Relaxed structures: In0.3125Ga0.6875As0.9375P0.0625/InP on In0.3125Ga0.6875As0.9375P0.0625(001)

Each layer is strained to the substrate's lattice, and an alloy is one quasirandom cell.

Bulk In0.3125Ga0.6875As0.9375P0.0625, strained in its (001) plane (15 As, 11 Ga, 5 In and 1 P atoms), relaxed in r2SCAN+rVV10:
32
Lattice="8.1657 0 0 0 8.1657 0 0 0 11.5572" pbc="T T T"
In 4.092 0.042 0.722
In 8.155 0.026 0.734
In 4.091 4.047 0.722
Ga 8.161 4.049 0.734
As 1.955 3.98 2.199
As 2.048 0.098 2.291
As 6.206 4.091 2.269
As 6.116 8.151 2.36
Ga 2.029 2.06 3.688
Ga 6.136 2.056 3.689
In 2.073 6.1 3.718
Ga 6.097 6.106 3.744
As 0.013 2.044 5.082
As 4.07 2.06 5.065
P 4.174 6.112 5.167
As 8.081 6.123 5.182
Ga 0 0.031 6.498
Ga 0.001 4.055 6.497
Ga 4.087 4.101 6.466
Ga 4.087 8.153 6.467
As 6.132 0.094 7.85
As 6.121 3.993 7.827
As 2.046 4.091 7.88
As 2.032 8.157 7.903
Ga 2.029 2.058 9.293
Ga 6.134 2.06 9.291
Ga 2.018 6.106 9.314
In 6.147 6.112 9.323
As 4.095 2.045 10.629
As 8.149 2.129 10.723
As 3.983 6.128 10.746
As 0.095 6.028 10.842

Bulk InP, strained in its (001) plane (InP), relaxed in r2SCAN+rVV10:
{"group": "I-4m2", "cell": {"a": 4.083, "c": 6.01}, "sites": [["In", "2a", 0, 0, 0], ["P", "2d", 0, 0.5, 0.75]]}

A superlattice of the two layers (22 As, 15 Ga, 33 In and 26 P atoms), relaxed in r2SCAN:
96
Lattice="8.1657 0 0 0 8.1657 0 0 0 35.3596" pbc="T T T"
In 4.112 0.016 0.757
In 8.131 0.001 0.782
In 4.108 4.069 0.761
Ga 8.133 4.073 0.791
As 1.955 4.005 2.216
As 2.049 0.077 2.303
As 6.198 4.095 2.333
As 6.111 8.148 2.419
Ga 2.028 2.06 3.683
Ga 6.133 2.055 3.728
In 2.072 6.101 3.756
Ga 6.094 6.106 3.792
As 0.022 2.044 5.098
As 4.058 2.058 5.082
P 4.17 6.112 5.201
As 8.082 6.123 5.216
Ga 0.004 0.033 6.517
Ga 0.004 4.051 6.516
Ga 4.082 4.096 6.484
Ga 4.082 8.155 6.486
As 6.119 3.99 7.838
As 6.131 0.095 7.86
As 2.047 4.089 7.895
As 2.033 8.156 7.918
Ga 2.031 2.056 9.298
Ga 6.132 2.058 9.296
Ga 2.02 6.106 9.322
In 6.146 6.111 9.33
As 4.093 2.043 10.63
As 8.151 2.126 10.718
As 0.097 6.029 10.842
As 3.982 6.128 10.752
In 4.088 0.045 12.279
In 8.162 0.029 12.284
Ga 0.001 4.045 12.278
In 4.088 4.043 12.276
As 1.952 3.973 13.75
As 6.213 4.087 13.8
As 2.046 0.104 13.85
As 6.121 8.153 13.897
Ga 6.144 2.058 15.219
Ga 2.025 2.064 15.255
In 2.075 6.095 15.26
Ga 6.104 6.1 15.264
As 8.159 2.047 16.63
As 4.093 2.068 16.588
P 4.191 6.101 16.662
As 8.074 6.118 16.699
In 4.111 4.103 18.217
In 4.11 8.148 18.172
In 8.149 0.017 18.256
In 8.148 4.065 18.268
P 6.106 0.011 19.738
P 2.061 4.089 19.711
P 2.069 8.161 19.692
P 6.115 4.073 19.759
In 2.058 2.038 21.203
In 6.113 2.037 21.247
In 2.049 6.129 21.213
In 6.122 6.13 21.229
P 0.014 2.04 22.709
P 4.073 2.041 22.733
P 0.007 6.128 22.714
P 4.08 6.126 22.723
In 0.004 0.002 24.212
In 0.004 4.083 24.211
In 4.08 4.086 24.22
In 4.08 8.164 24.221
P 2.041 0.001 25.714
P 6.126 0.002 25.709
P 2.041 4.084 25.717
P 6.125 4.083 25.712
In 2.044 2.039 27.211
In 6.12 2.039 27.21
In 2.044 6.128 27.208
In 6.12 6.128 27.208
P 0 2.038 28.7
P 4.081 2.031 28.717
P 0.001 6.13 28.694
P 4.08 6.137 28.713
In 4.076 -0.001 30.237
In 0.003 4.087 30.18
In 4.076 4.086 30.194
In 0.002 8.163 30.196
P 2.032 4.086 31.687
P 6.129 4.094 31.666
P 2.015 8.165 31.732
P 6.145 8.157 31.711
In 2.004 2.064 33.207
In 6.152 2.064 33.162
In 2.009 6.104 33.213
In 6.149 6.103 33.198
P 4.101 2.044 34.619
P 8.134 2.144 34.746
P 4.086 6.124 34.654
P 8.154 6.018 34.763
